Relaxed surfaces of UFe4Al8 (I4/mmm)

Miller indices refer to the conventional cell with roughly a = 8.7 Å, c = 5.0 Å. A slab's termination, or an adsorbate's site, needn't be the most stable one. Unless it was free, the lattice is the bulk crystal's, which may come from another functional.

A (110) slab (16 Al, 8 Fe and 2 U atoms, net moment 4.1 μB), relaxed in r2SCAN:
26
Lattice="4.9752 0 0 2.4876 6.1414 0 0 0 27.934" pbc="T T F"
Al 2.573 2.36 8.701
Al 5.06 3.782 8.701
Fe 2.728 0 8.893
Al 5.071 1.292 9.303
Al 2.583 4.849 9.303
U 2.583 0 10.86
Fe 1.303 3.067 10.901
Fe 3.791 3.075 10.901
Al 5.061 1.354 12.243
Al 2.573 4.788 12.243
Al 2.565 2.102 13.015
Al 5.053 4.04 13.015
Fe 1.333 0 13.962
Fe 3.821 0 13.972
Al 5.053 2.102 14.919
Al 2.565 4.04 14.919
Al 2.573 1.354 15.691
Al 5.061 4.788 15.691
Fe 1.303 3.075 17.033
Fe 3.791 3.067 17.033
U 0.096 0 17.074
Al 2.583 1.292 18.631
Al 5.071 4.849 18.631
Fe 0.241 0 19.041
Al 5.06 2.36 19.233
Al 2.573 3.782 19.233

A (110) slab (16 Al, 8 Fe and 2 U atoms, net moment 6.2 μB), relaxed in r2SCAN with the first 10 atoms held:
26
Lattice="4.9752 0 0 2.4876 6.1414 0 0 0 26.9728" pbc="T T F"
Al 2.488 1.358 12.233
Al 4.975 4.783 12.233
Al 4.975 2.102 13.006
Al 2.488 4.04 13.006
Fe 1.244 0 13.967
Fe 3.731 0 13.967
Al 2.488 2.102 14.928
Al 4.975 4.04 14.928
Al 4.975 1.358 15.701
Al 2.488 4.783 15.701
Fe 1.178 0 7.888
Fe 3.797 0 7.888
Al 4.975 2.172 8.663
Al 2.488 3.969 8.663
Al 2.488 1.38 9.468
Al 4.975 4.761 9.468
U 0 0 10.836
Fe 1.244 3.071 10.839
Fe 3.731 3.071 10.839
U 2.488 0 17.128
Fe 1.244 3.071 17.056
Fe 3.731 3.071 17.056
Al 4.975 1.32 18.548
Al 2.488 4.821 18.548
Al 2.488 2.285 19.227
Al 4.975 3.856 19.227

A (100) slab (24 Al, 12 Fe and 3 U atoms, net moment 7.3 μB), relaxed in r2SCAN with the first 13 atoms held:
39
Lattice="4.9752 0 0 0 8.7674 0 0 0 27.2222" pbc="T T F"
Al 2.488 1.447 12.093
Al 0 2.519 12.104
U 2.488 4.465 12.111
Al 0 6.412 12.119
Al 2.488 7.484 12.13
Al 0 0.089 13.476
Al 0 4.509 14.058
Fe 1.244 2.314 14.303
Fe 3.731 2.314 14.303
Fe 1.244 6.698 14.303
Fe 3.731 6.698 14.303
Al 2.488 0.12 14.548
Al 2.488 4.54 15.129
Al 2.488 1.918 7.67
Al 2.488 6.872 7.66
U 0 8.755 7.737
Al 0 3.075 7.806
Al 0 5.717 7.767
Al 2.488 4.401 9.064
Al 2.488 0.043 9.651
Fe 1.251 2.235 9.922
Fe 3.724 2.235 9.922
Fe 1.252 6.616 9.931
Fe 3.723 6.616 9.931
Al 0 4.428 10.202
Al 0 0.072 10.747
U 0 0.133 16.498
Al 2.488 2.084 16.519
Al 0 3.179 16.481
Al 0 5.883 16.455
Al 2.488 6.995 16.476
Al 2.488 4.591 18.078
Al 2.488 0.218 18.596
Fe 1.178 2.37 18.646
Fe 3.798 2.37 18.646
Fe 1.173 6.851 18.571
Fe 3.802 6.851 18.571
Al 0 4.617 19.013
Al 0 0.215 19.515

A (101) slab (24 Al, 12 Fe and 3 U atoms, net moment 4.8 μB), relaxed in r2SCAN with the first 13 atoms held:
39
Lattice="6.6261 0 0 -0.9339 6.6683 0 0 0 27.2069" pbc="T T F"
Al 4.433 1.93 12.037
Al 1.014 4.907 12.324
Fe 2.379 0.797 12.998
Al 0.325 2.282 12.994
Fe 5.225 4.131 12.998
Al 3.499 5.98 13.001
Al 2.81 3.355 13.671
Al -0.609 6.333 13.958
Fe 1.445 1.594 15.161
U 4.758 1.594 15.161
Al 0.08 3.901 15.152
Fe 4.291 4.929 15.161
Al 1.877 5.956 15.17
Al 6.327 0.331 7.809
Al 2.822 3.407 8.246
Al 2.268 0.745 8.574
Al 5.322 4.325 8.566
Fe 0.471 2.515 8.747
Fe 3.411 5.9 8.804
Al 4.674 1.771 9.31
Al 1.188 4.832 9.561
Al 1.963 2.302 10.84
Fe -0.45 3.336 10.819
Fe 2.379 6.664 10.829
Al 3.741 4.345 10.854
U 5.674 6.665 10.863
Al 2.616 3.465 16.359
Al -0.908 6.554 16.655
Fe 0.501 2.394 17.29
Fe 3.369 5.699 17.288
Al 2.582 0.931 17.383
Al 5.059 3.848 17.381
Al 0.932 4.949 17.577
Al 5.093 1.249 18.461
Al 0.976 1 19.53
Fe -0.136 3.446 19.473
Al 4.758 5.442 19.506
Fe 2.193 6.182 19.48
U 1.361 4.572 20.313

A (001) slab (40 Al, 20 Fe and 5 U atoms, net moment 6.3 μB), relaxed in r2SCAN with the first 17 atoms held:
65
Lattice="8.7674 0 0 -0.1635 8.7659 0 0 0 27.8579" pbc="T T F"
Fe 2.151 2.191 12.685
Fe 6.535 2.191 12.685
Fe 2.069 6.574 12.685
Fe 6.453 6.574 12.685
U 0 0 13.929
Al 5.749 0.018 13.929
Al 4.346 2.437 13.929
Al 8.693 3.018 13.929
Al 2.355 4.391 13.929
Al 6.249 4.375 13.929
Al -0.089 5.748 13.929
Al 4.258 6.329 13.929
Al 2.855 8.748 13.929
Fe 2.151 2.191 15.173
Fe 6.535 2.191 15.173
Fe 2.069 6.574 15.173
Fe 6.453 6.574 15.173
Fe 1.897 1.933 7.951
Fe 6.707 6.833 7.951
Al 4.327 2.416 8.888
Al 2.335 4.371 8.888
Al 6.269 4.395 8.888
Al 4.277 6.35 8.888
U 0 0 9.049
Al 5.722 0.057 8.965
Al 8.653 3.043 8.965
Al -0.049 5.722 8.965
Al 2.882 8.709 8.965
Fe 6.516 2.209 10.166
Fe 2.088 6.556 10.166
Fe 2.18 2.221 10.255
Fe 6.424 6.544 10.255
Al 6.815 0.012 11.434
Al 4.38 1.368 11.414
Al 8.719 1.952 11.434
Al 1.286 4.404 11.414
U 4.302 4.383 11.415
Al 7.318 4.362 11.414
Al -0.115 6.814 11.434
Al 4.224 7.398 11.414
Al 1.789 8.753 11.434
Al 1.949 0.024 16.42
Al 4.385 1.368 16.44
Al -0.013 1.949 16.42
Al 1.286 4.41 16.44
Al 7.318 4.356 16.44
Al 8.617 6.817 16.42
Al 4.219 7.397 16.44
Al 6.655 8.742 16.42
U 4.302 4.383 16.463
Fe 6.564 2.162 17.615
Fe 2.04 6.603 17.615
Fe 2.232 2.274 17.68
Fe 6.372 6.492 17.68
U 0 0 18.814
Al 3.046 0.068 18.878
Al 0.011 3.047 18.878
Al 8.593 5.719 18.878
Al 5.558 8.698 18.878
Al 4.385 2.407 18.977
Al 6.279 4.336 18.977
Al 2.325 4.43 18.977
Al 4.218 6.358 18.977
Fe 6.808 1.923 19.919
Fe 1.796 6.843 19.919
